Relaxed structures from a DFT study of an α-In2Se3-type monolayer of Ga2Se3

They can include metastable forms, forms that only their symmetry keeps from distorting, and reference structures, such as a clean host or a free molecule. Many lattices were held, and may come from another functional.

A free-standing sheet (2 Ga and 3 Se atoms), relaxed in r2SCAN+rVV10:
5
Lattice="3.2702 -1.8881 0 3.2702 1.8881 0 0 0 21" pbc="T T F"
Se 2.616 0 7.357
Ga 4.796 0 8.488
Se 4.796 0 10.811
Ga 2.616 0 12.412
Se 0.436 0 13.643

A free-standing sheet (2 Ga and 3 Se atoms), relaxed in r2SCAN+rVV10 with the lattice free:
5
Lattice="3.2071 -1.8516 0 3.2071 1.8516 0 0 0 21" pbc="T T F"
Se 5.131 0 7.483
Ga 0.855 0 8.719
Se 2.993 0 10.5
Ga 5.131 0 12.281
Se 0.855 0 13.517

A free-standing sheet (2 Ga and 3 Se atoms), relaxed in r2SCAN+rVV10 with the lattice free:
5
Lattice="3.2864 -1.8974 0 3.3009 1.9225 0 0 0 21" pbc="T T F"
Se 2.593 -1.205 7.295
Ga 1.468 0.719 8.428
Se 2.478 0.356 10.5
Ga 4.945 -0.848 12.572
Se 3.887 1.037 13.705

A free-standing sheet (2 Ga and 3 Se atoms), relaxed in r2SCAN+rVV10 with the lattice free:
5
Lattice="3.2768 -1.8845 0 3.2768 1.8845 0 0 0 21" pbc="T T F"
Se 6.497 0 7.313
Ga 2.124 0 8.446
Se 2.193 0 10.768
Ga 4.427 0 12.37
Se 0.051 0 13.603

A free-standing sheet (2 Ga and 3 Se atoms), relaxed in r2SCAN+rVV10 with the lattice free:
5
Lattice="3.273 -1.8896 0 3.273 1.8896 0 0 0 21" pbc="T T F"
Se 2.618 0 7.359
Ga 4.8 0 8.488
Se 4.8 0 10.811
Ga 2.618 0 12.412
Se 0.436 0 13.641

A free-standing sheet (2 Ga and 3 Se atoms), relaxed in r2SCAN:
5
Lattice="3.285 -1.8966 0 3.285 1.8966 0 0 0 21" pbc="T T F"
Se 5.256 0 7.517
Ga 0.876 0 8.72
Se 3.066 0 10.5
Ga 5.256 0 12.28
Se 0.876 0 13.483

A free-standing sheet (2 Ga and 3 Se atoms), relaxed in r2SCAN:
5
Lattice="3.285 -1.8966 0 3.285 1.8966 0 0 0 21" pbc="T T F"
Se 6.569 0 7.316
Ga 2.188 0 8.442
Se 2.191 0 10.769
Ga 4.381 0 12.373
Se 0.001 0 13.6

A free-standing sheet (2 Ga and 3 Se atoms), relaxed in r2SCAN:
5
Lattice="3.285 -1.8966 0 3.285 1.8966 0 0 0 21" pbc="T T F"
Se 2.628 0 7.359
Ga 4.818 0 8.484
Se 4.818 0 10.811
Ga 2.628 0 12.415
Se 0.438 0 13.64

A free-standing sheet (2 Ga and 3 Se atoms), relaxed in r2SCAN with the lattice free:
5
Lattice="3.2199 -1.859 0 3.2199 1.859 0 0 0 21" pbc="T T F"
Se 5.152 0 7.481
Ga 0.859 0 8.713
Se 3.005 0 10.5
Ga 5.152 0 12.287
Se 0.859 0 13.519

A free-standing sheet (2 Ga and 3 Se atoms), relaxed in r2SCAN with the lattice free:
5
Lattice="3.3058 -1.9086 0 3.3186 1.9307 0 0 0 21" pbc="T T F"
Se 2.622 -1.198 7.29
Ga 1.489 0.735 8.415
Se 2.474 0.367 10.5
Ga 4.969 -0.873 12.585
Se 3.903 1.021 13.71

A free-standing sheet (2 Ga and 3 Se atoms), relaxed in r2SCAN with the lattice free:
5
Lattice="3.2918 -1.8936 0 3.2918 1.8936 0 0 0 21" pbc="T T F"
Se 6.535 0 7.316
Ga 2.143 0 8.442
Se 2.2 0 10.768
Ga 4.439 0 12.373
Se 0.044 0 13.6

A free-standing sheet (2 Ga and 3 Se atoms), relaxed in r2SCAN with the lattice free:
5
Lattice="3.2876 -1.8981 0 3.2876 1.8981 0 0 0 21" pbc="T T F"
Se 2.63 0 7.361
Ga 4.822 0 8.484
Se 4.822 0 10.811
Ga 2.63 0 12.414
Se 0.438 0 13.639

A free-standing sheet (2 Ga and 3 Se atoms), relaxed in r2SCAN:
5
Lattice="3.285 -1.8966 0 3.285 1.8966 0 0 0 21" pbc="T T F"
Se 2.609 -1.181 7.275
Ga 1.478 0.729 8.417
Se 2.458 0.351 10.5
Ga 4.925 -0.886 12.583
Se 3.86 0.986 13.725

A free-standing sheet (2 Ga and 3 Se atoms), relaxed in r2SCAN while held at one point of the path of reversal:
5
Lattice="3.285 -1.8966 0 3.285 1.8966 0 0 0 21" pbc="T T F"
Se 2.606 -1.204 7.281
Ga 1.473 0.699 8.424
Se 2.491 0.41 10.506
Ga 4.91 -0.891 12.587
Se 3.85 0.986 13.728

A free-standing sheet (2 Ga and 3 Se atoms), relaxed in PBEsol:
5
Lattice="3.2657 -1.8855 0 3.2657 1.8855 0 0 0 21" pbc="T T F"
Se 2.613 0 7.353
Ga 4.79 0 8.496
Se 4.79 0 10.829
Ga 2.613 0 12.408
Se 0.435 0 13.647

A free-standing sheet (2 Ga and 3 Se atoms), relaxed in PBEsol with the lattice free:
5
Lattice="3.1833 -1.8379 0 3.1833 1.8379 0 0 0 21" pbc="T T F"
Se 5.093 0 7.456
Ga 0.849 0 8.726
Se 2.971 0 10.5
Ga 5.093 0 12.274
Se 0.849 0 13.544

A free-standing sheet (2 Ga and 3 Se atoms), relaxed in PBEsol with the lattice free:
5
Lattice="3.2665 -1.8859 0 3.2347 1.8308 0 0 0 21" pbc="T T F"
Se 5.352 0.005 7.447
Ga 0.998 -0.032 8.668
Se 2.632 0.206 10.5
Ga 5.288 -0.145 12.332
Se 0.9 -0.163 13.553

A free-standing sheet (2 Ga and 3 Se atoms), relaxed in PBEsol with the lattice free:
5
Lattice="3.2698 -1.8878 0 3.2698 1.8878 0 0 0 21" pbc="T T F"
Se 2.616 0 7.355
Ga 4.796 0 8.496
Se 4.796 0 10.829
Ga 2.616 0 12.407
Se 0.436 0 13.645

A free-standing sheet (2 Ga and 3 Se atoms), relaxed in LDA:
5
Lattice="3.2351 -1.8678 0 3.2351 1.8678 0 0 0 21" pbc="T T F"
Se 2.588 0 7.374
Ga 4.745 0 8.509
Se 4.745 0 10.825
Ga 2.588 0 12.392
Se 0.431 0 13.625

A free-standing sheet (2 Ga and 3 Se atoms), relaxed in LDA with the lattice free:
5
Lattice="3.1561 -1.8222 0 3.1561 1.8222 0 0 0 21" pbc="T T F"
Se 5.05 0 7.479
Ga 0.842 0 8.743
Se 2.946 0 10.5
Ga 5.05 0 12.257
Se 0.842 0 13.521

A free-standing sheet (2 Ga and 3 Se atoms), relaxed in LDA with the lattice free:
5
Lattice="3.2421 -1.8718 0 3.2032 1.8046 0 0 0 21" pbc="T T F"
Se 5.278 -0.043 7.476
Ga 0.965 -0.075 8.693
Se 2.62 0.193 10.5
Ga 5.266 -0.112 12.307
Se 0.91 -0.12 13.524

A free-standing sheet (2 Ga and 3 Se atoms), relaxed in LDA with the lattice free:
5
Lattice="3.2392 -1.8701 0 3.2392 1.8701 0 0 0 21" pbc="T T F"
Se 2.591 0 7.377
Ga 4.751 0 8.509
Se 4.751 0 10.826
Ga 2.591 0 12.392
Se 0.432 0 13.623

A free-standing sheet (4 Ga and 6 Se atoms), loosely relaxed in r2SCAN+rVV10:
10
Lattice="3.2702 -1.8881 0 6.5405 3.7761 0 0 0 21" pbc="T T F"
Se 9.36 2.126 7.044
Ga 1.852 0.449 7.364
Se 6.263 0.544 7.71
Ga 6.157 0.4 10.029
Se 1.78 0.372 10.788
Se 5.229 2.568 10.78
Ga 1.859 0.503 13.082
Ga 5.142 2.408 13.134
Se 6.221 0.501 14.22
Se 2.955 -1.377 14.264

A free-standing sheet (8 Ga and 12 Se atoms), loosely relaxed in r2SCAN+rVV10:
20
Lattice="6.5405 -3.7761 0 6.5405 3.7761 0 0 0 21" pbc="T T F"
Se 4.266 -0.307 7.006
Se 10.642 -0.411 7.133
Se 7.32 -2.068 7.461
Se 7.349 1.342 7.598
Ga 9.749 1.689 7.994
Ga 6.308 3.5 8.082
Ga 3.002 1.341 8.168
Ga 7.35 0.93 9.989
Se 3.596 0.914 10.424
Se 9.726 0.891 10.446
Se 6.488 3.084 10.562
Se 6.392 -1.105 10.804
Ga 8.514 -2.04 11.84
Ga 9.402 1.668 12.704
Ga 5.984 3.238 12.953
Ga 6.096 -0.319 13.083
Se 1.754 -0.131 13.587
Se 8.445 -0.367 13.726
Se 4.956 -2.308 13.969
Se 4.882 1.458 13.985
